Relaxed surfaces of Rb3In2Sb3 (Cmcm)

Miller indices refer to the conventional cell with roughly a = 4.8 Å, b = 14.9 Å, c = 16.7 Å. A slab's termination, or an adsorbate's site, needn't be the most stable one. Unless it was free, the lattice is the bulk crystal's, which may come from another functional.

A (027) slab (20 In, 30 Rb and 30 Sb atoms), relaxed in r2SCAN with the first 32 atoms held:
80
Lattice="4.8271 0 0 2.4136 55.4862 0 0 0 27.0694" pbc="T T F"
Rb 2.414 36.998 11.386
In 2.414 46.3 11.598
In 2.414 30.32 12.001
Rb 4.827 3.611 12.059
Rb 4.827 19.438 12.143
Sb 2.414 0.408 12.165
Sb 4.827 39.631 12.215
Sb 4.827 28.604 12.307
Sb 4.827 24.085 12.491
Sb 4.827 13.057 12.583
Sb 2.414 52.281 12.634
Rb 4.827 33.25 12.656
Rb 4.827 49.077 12.74
In 2.414 22.369 12.798
In 2.414 6.389 13.201
Rb 2.414 15.69 13.413
Rb 4.827 44.21 13.657
In 4.827 53.511 13.869
Rb 2.414 10.823 14.33
In 4.827 37.531 14.271
Sb 4.827 7.619 14.435
Rb 2.414 26.65 14.414
Sb 2.414 46.843 14.486
Sb 2.414 35.815 14.578
Sb 2.414 31.296 14.762
Sb 2.414 4.006 14.905
Sb 2.414 20.269 14.854
Rb 2.414 40.462 14.926
Rb 4.827 0.802 15.011
In 4.827 29.58 15.069
In 4.827 13.6 15.472
Rb 4.827 22.902 15.683
Sb 4.827 9.543 7.745
Sb 2.414 38.266 7.976
Sb 2.414 54.683 8.165
Rb 4.827 18.952 8.313
Rb 4.827 34.744 8.266
Rb 2.414 1.926 8.575
In 2.414 8.227 8.561
Rb 4.827 30.077 8.937
In 4.827 47.399 9.194
Rb 2.414 12.291 9.305
In 4.827 38.774 9.433
Rb 4.827 52.057 9.371
In 4.827 23.033 9.634
Sb 2.414 16.396 9.75
Sb 2.414 48.79 9.792
Sb 2.414 21.29 10.033
Sb 2.414 32.437 9.97
Rb 2.414 41.796 10.111
Sb 2.414 5.918 10.315
Sb 4.827 44.885 10.369
Rb 2.414 25.884 10.477
In 4.827 15.199 10.7
In 2.414 54.731 10.935
Rb 4.827 8.751 11.25
Rb 2.414 51.149 15.819
In 4.827 5.169 16.134
In 2.414 44.701 16.37
Rb 4.827 34.016 16.592
Sb 2.414 15.015 16.7
Sb 4.827 53.982 16.755
Rb 4.827 18.104 16.958
Sb 4.827 38.61 17.036
Sb 4.827 27.463 17.099
Sb 4.827 11.11 17.277
Sb 4.827 43.504 17.32
In 2.414 36.867 17.436
In 2.414 21.126 17.636
Rb 2.414 7.843 17.699
Rb 4.827 47.609 17.765
In 2.414 12.501 17.875
Rb 2.414 29.823 18.132
Rb 2.414 2.488 18.495
In 4.827 51.673 18.508
Rb 2.414 25.156 18.803
Rb 2.414 40.948 18.756
Sb 4.827 5.217 18.905
Sb 4.827 21.634 19.094
Sb 2.414 50.357 19.324

A (041) slab (12 In, 18 Rb and 18 Sb atoms), relaxed in r2SCAN with the first 22 atoms held:
48
Lattice="4.8271 0 0 2.4136 34.1751 0 0 0 28.9665" pbc="T T F"
Sb 2.414 28.177 12.139
Sb 4.827 12.689 12.263
In 2.414 18.874 12.444
Rb 2.414 5.328 12.671
Rb 2.414 24.824 12.726
Rb 4.827 30.981 12.765
In 2.414 13.819 13.59
Sb 2.414 21.546 13.643
Sb 4.827 7.962 13.72
Sb 4.827 3.069 14.445
Sb 2.414 16.653 14.368
In 4.827 10.796 14.498
Rb 4.827 27.809 15.323
Rb 4.827 19.287 15.418
Rb 2.414 33.966 15.363
In 4.827 5.741 15.645
Sb 2.414 11.926 15.826
Sb 2.414 30.613 15.95
In 2.414 2.622 16.13
Rb 2.414 8.573 16.413
Rb 4.827 23.252 16.357
Rb 4.827 14.729 16.452
Rb 4.827 32.531 8.09
Rb 2.414 26.254 8.153
Sb 4.827 28.999 8.567
Rb 2.414 21.634 9.162
In 2.414 30.112 9.924
Sb 4.827 24.236 10.071
Sb 2.414 32.875 10.676
Sb 4.827 19.359 10.752
In 4.827 27.112 10.833
Rb 4.827 16.03 11.567
Rb 2.414 1.071 11.844
Rb 2.414 9.996 11.791
In 4.827 21.997 11.989
Sb 2.414 5.263 17.33
In 4.827 31.713 17.253
Sb 2.414 25.923 17.556
Sb 2.414 0.418 18.012
Sb 2.414 20.878 18.131
In 2.414 28.786 18.275
Rb 4.827 3.03 18.987
In 4.827 21.146 19.61
In 2.414 23.704 19.566
Sb 4.827 29.972 19.576
Rb 2.414 32.656 19.993
Rb 4.827 26.621 20.324
Sb 4.827 23.328 21.304

A (031) slab (20 In, 30 Rb and 30 Sb atoms), relaxed in r2SCAN with the first 50 atoms held:
80
Lattice="4.8271 0 0 0 52.2293 0 0 0 31.9474" pbc="T T F"
Sb 2.414 11.514 12.331
In 0 43.873 12.282
Rb 0 0.178 12.6
Sb 0 36.161 12.775
Sb 0 20.446 13.082
Rb 0 4.2 13.257
Sb 2.414 45.093 13.526
In 0 12.734 13.575
In 0 38.912 13.782
Rb 0 32.956 13.921
Rb 0 47.935 13.953
Sb 2.414 6.901 14.118
Sb 0 15.616 14.151
Rb 2.414 26.812 14.316
Rb 2.414 41.79 14.348
In 2.414 35.835 14.487
In 2.414 9.783 14.694
Sb 0 29.653 14.743
Rb 2.414 18.318 15.012
Sb 2.414 2.071 15.187
Sb 2.414 38.585 15.495
Rb 2.414 22.339 15.669
Sb 0 11.004 15.938
In 2.414 30.874 15.988
In 2.414 4.822 16.195
Rb 2.414 51.096 16.333
Rb 2.414 13.845 16.365
Sb 0 25.041 16.53
Sb 2.414 33.756 16.563
Rb 0 44.951 16.729
Rb 0 7.7 16.761
In 0 1.745 16.899
In 0 27.922 17.106
Sb 2.414 47.793 17.155
Rb 0 36.457 17.425
Sb 0 20.211 17.599
Sb 0 4.495 17.907
Rb 0 40.478 18.082
Sb 2.414 29.143 18.351
In 0 49.013 18.4
In 0 22.961 18.607
Rb 0 17.006 18.746
Rb 0 31.984 18.778
Sb 2.414 43.18 18.943
Sb 0 51.895 18.976
Rb 2.414 10.862 19.141
Rb 2.414 25.84 19.173
In 2.414 19.885 19.311
In 2.414 46.062 19.519
Sb 0 13.703 19.568
Sb 0 51.985 7.685
Rb 0 48.766 8.893
In 0 2.043 9.229
In 2.414 51.729 9.445
Rb 2.414 42.758 9.613
Sb 0 45.47 9.857
Sb 2.414 17.845 10.103
Sb 2.414 2.406 10.686
Rb 2.414 38.274 10.961
In 2.414 46.738 11.079
Rb 2.414 14.712 11.366
In 2.414 20.155 11.602
Sb 2.414 49.653 11.605
Sb 0 40.96 11.732
In 0 17.596 11.899
Rb 0 8.721 11.978
Rb 2.414 2.22 19.643
Sb 2.414 22.611 20.334
Rb 2.414 6.637 20.378
In 2.414 14.85 20.8
Sb 0 47.264 20.788
Rb 2.414 49.993 21.038
Sb 0 9.113 21.366
Sb 2.414 17.779 21.369
Rb 0 43.744 21.486
In 0 11.928 21.914
Rb 0 20.449 22.089
Sb 2.414 13.127 23.194
Rb 0 15.891 23.413
Rb 2.414 9.644 23.922
